Relaxed structures: amorphous Fe64B25Ta11

A learned potential made each cell by melting and quenching, and DFT then relaxed it at 0 K.

A cell of the glass, with its volume free (25 B, 64 Fe and 11 Ta atoms), relaxed in r2SCAN:
100
Lattice="10.2506 0 0 0 10.2506 0 0 0 10.2506" pbc="T T T"
Fe 8.353 5.129 0.078
Ta 6.813 7.534 0.304
Ta 8.95 9.788 0.277
Fe 4.237 9.367 0.431
B 9.93 3.699 0.465
B 4.124 7.025 0.521
B 0.965 10.062 0.486
Ta 1.737 7.917 0.777
Fe 0.409 1.711 0.911
Fe 6.513 3.499 0.862
Fe 4.756 1.449 0.96
Fe 2.992 5.146 1.229
B 4.623 3.711 1.708
B 9.693 5.124 1.659
Fe 9.256 7.261 1.709
Fe 2.818 2.53 1.841
Fe 6.982 1.428 1.931
B 9.049 1.041 2.085
Fe 0.998 3.919 2.149
Fe 5.408 5.8 2.066
B 0.985 6.072 2.108
Fe 5.183 8.201 2.135
Fe 2.461 10.052 2.144
Fe 8.906 3.124 2.315
Fe 7.745 5.346 2.318
Fe 0.006 9.594 2.507
Fe 3.281 6.993 2.695
B 6.929 7.138 2.735
Ta 7.581 9.385 2.814
Fe 4.904 0.045 3.029
Fe 6.411 3.522 3.123
Fe 0.868 1.564 3.179
Fe 4.517 2.235 3.503
Fe 9.722 5.357 3.779
B 2.878 0.889 3.885
Ta 4.183 4.688 3.948
Ta 1.04 7.675 3.9
B 0.18 3.288 4.034
Fe 1.78 5.178 3.988
Fe 8.997 1.08 4.204
Fe 8.446 7.324 4.255
Fe 5.469 7.596 4.371
Fe 6.853 5.557 4.473
Fe 6.678 1.256 4.604
Fe 3.435 8.986 4.552
B 9.42 9.225 4.619
Fe 2.306 2.73 4.743
Fe 8.326 3.462 4.695
B 3.307 6.754 4.718
Fe 1.125 10.064 4.766
B 5.505 9.742 5.004
Fe 7.4 9.177 5.446
Fe 5.938 3.322 5.486
Fe 4.228 0.999 5.643
B 0.631 6.111 5.664
Fe 0.378 1.879 5.933
B 4.014 3.161 5.949
Fe 0.294 4.128 5.861
Fe 4.81 5.978 6.216
Fe 2.658 4.84 6.282
Fe 8.802 5.541 6.286
B 6.77 4.891 6.429
Fe 6.979 7.105 6.416
Fe 8.927 0.297 6.525
Ta 9.764 7.967 6.642
Ta 2.374 7.459 6.679
Fe 4.867 8.801 6.763
Ta 2.265 0.015 6.997
Fe 6.317 0.454 7.07
B 5.065 2.216 7.135
Ta 7.791 2.725 7.205
Fe 2.863 2.381 7.496
B 1.14 3.468 7.661
Fe 5.054 4.208 7.801
Fe 0.854 5.58 7.767
Fe 7.386 8.733 8.193
B 2.697 4.238 8.254
Fe 7.223 5.691 8.277
B 9.26 9.553 8.291
B 9.216 5.889 8.353
Fe 5.172 7.038 8.43
Fe 4.341 0.641 8.485
B 8.011 0.645 8.562
Ta 0.107 1.433 8.59
Fe 9.533 3.915 8.579
B 1.322 7.26 8.841
Fe 3.251 8.462 8.817
B 5.379 9.1 8.824
Fe 0.929 9.241 8.765
Fe 6.117 2.123 9.075
Fe 3.024 5.984 9.141
B 7.122 3.889 9.18
Fe 9.362 7.534 9.387
Fe 3.933 3.247 9.809
Fe 1.578 3.449 9.797
Fe 2.522 0.93 9.912
Fe 5.38 5.227 10.031
Fe 6.437 0.027 10.128
Fe 8.357 2.253 10.115
Fe 0.565 5.666 10.234

A cell of the glass, with its volume free (25 B, 64 Fe and 11 Ta atoms), relaxed in r2SCAN:
100
Lattice="10.2716 0 0 0 10.2716 0 0 0 10.2716" pbc="T T T"
Fe 4.17 0.906 0.176
Fe 9.093 5.061 0.248
B 1.46 2.941 0.345
Fe 6.748 9.051 0.625
B 2.917 5.514 0.66
Ta 8.226 1.086 0.834
B 5.617 7.368 0.808
Fe 3.405 3.454 0.949
Fe 1.319 8.795 1.064
B 2.398 1.699 1.194
B 8.204 3.464 1.165
B 2.682 10.256 1.165
Ta 5.89 2.782 1.284
Fe 1.097 4.755 1.263
Fe 7.716 6.891 1.349
B 5.852 0.452 1.406
Fe 4.243 8.812 1.401
Fe 4.799 5.624 1.619
Fe 10.112 2.739 1.687
B 9.901 9.803 1.679
Fe 10.037 7.038 1.87
Fe 6.99 4.865 2.349
Fe 2.509 7.118 2.266
B 2.767 4.987 2.48
Fe 8.176 9.016 2.534
Fe 1.316 0.567 2.566
B 2.628 9.295 2.739
B 5.806 9.45 2.71
Fe 9.279 4.837 2.769
Ta 4.097 1.017 2.876
Fe 6.003 7.362 2.898
Fe 8.066 2.817 3.141
Fe 9.479 0.976 3.215
Fe 6.916 0.781 3.291
Fe 4.341 3.847 3.265
Ta 1.797 2.907 3.368
Fe 0.972 5.811 3.743
Ta 0.428 8.711 3.749
B 5.835 5.391 3.914
Fe 8.368 6.839 3.937
Fe 3.891 6.091 3.98
Ta 4.208 8.566 4.322
B 8.642 9.913 4.347
Fe 5.993 2.696 4.376
Fe 9.965 3.239 4.717
Fe 6.742 9.075 4.749
Fe 2.392 0.193 4.859
B 9.59 5.264 4.998
Fe 7.529 4.432 5.059
Fe 3.707 2.465 5.185
Fe 2.101 7.326 5.189
Fe 2.486 4.568 5.303
Fe 0.164 0.687 5.449
B 10.148 6.988 5.387
Fe 5.158 0.54 5.523
Fe 6.151 6.83 5.502
Ta 8.04 1.439 5.644
Fe 4.949 4.707 5.767
Fe 8.74 8.648 5.902
B 3.766 6.546 6.013
Fe 8.464 6.256 6.423
Fe 1.358 2.646 6.454
B 5.615 8.646 6.529
Fe 0.823 8.702 6.49
B 3.045 1.26 6.627
Fe 0.871 5.596 6.715
Fe 3.549 9.224 6.803
Ta 6.119 2.71 7.223
Ta 9.061 3.838 7.196
B 3.213 5.379 7.276
Fe 6.735 10.204 7.296
Fe 3.71 3.354 7.418
Fe 6.653 5.186 7.477
Fe 1.591 0.29 7.623
B 10.188 1.626 7.677
Fe 4.922 6.814 7.664
Fe 2.452 7.376 7.866
Fe 9.4 9.9 7.903
Fe 4.427 0.857 8.027
Fe 9.846 7.341 7.974
Fe 7.401 7.872 8.078
Fe 8.294 1.61 8.463
B 8.348 5.72 8.537
B 0.794 8.901 8.833
Fe 5.281 8.844 8.911
Fe 2.546 2.093 9.022
Fe 2.004 4.552 9.031
B 7.665 9.849 9.146
B 4.779 2.615 9.324
Fe 4.522 4.694 9.35
Fe 2.858 9.35 9.405
Fe 6.256 1.076 9.507
Fe 9.989 3.09 9.512
Fe 7.319 3.708 9.472
Fe 6.518 6.202 9.669
B 8.75 6.9 9.732
Fe 3.865 7.025 9.943
Ta 1.125 6.807 9.958
Ta 0.652 0.698 10.135
Fe 9.22 8.785 10.19
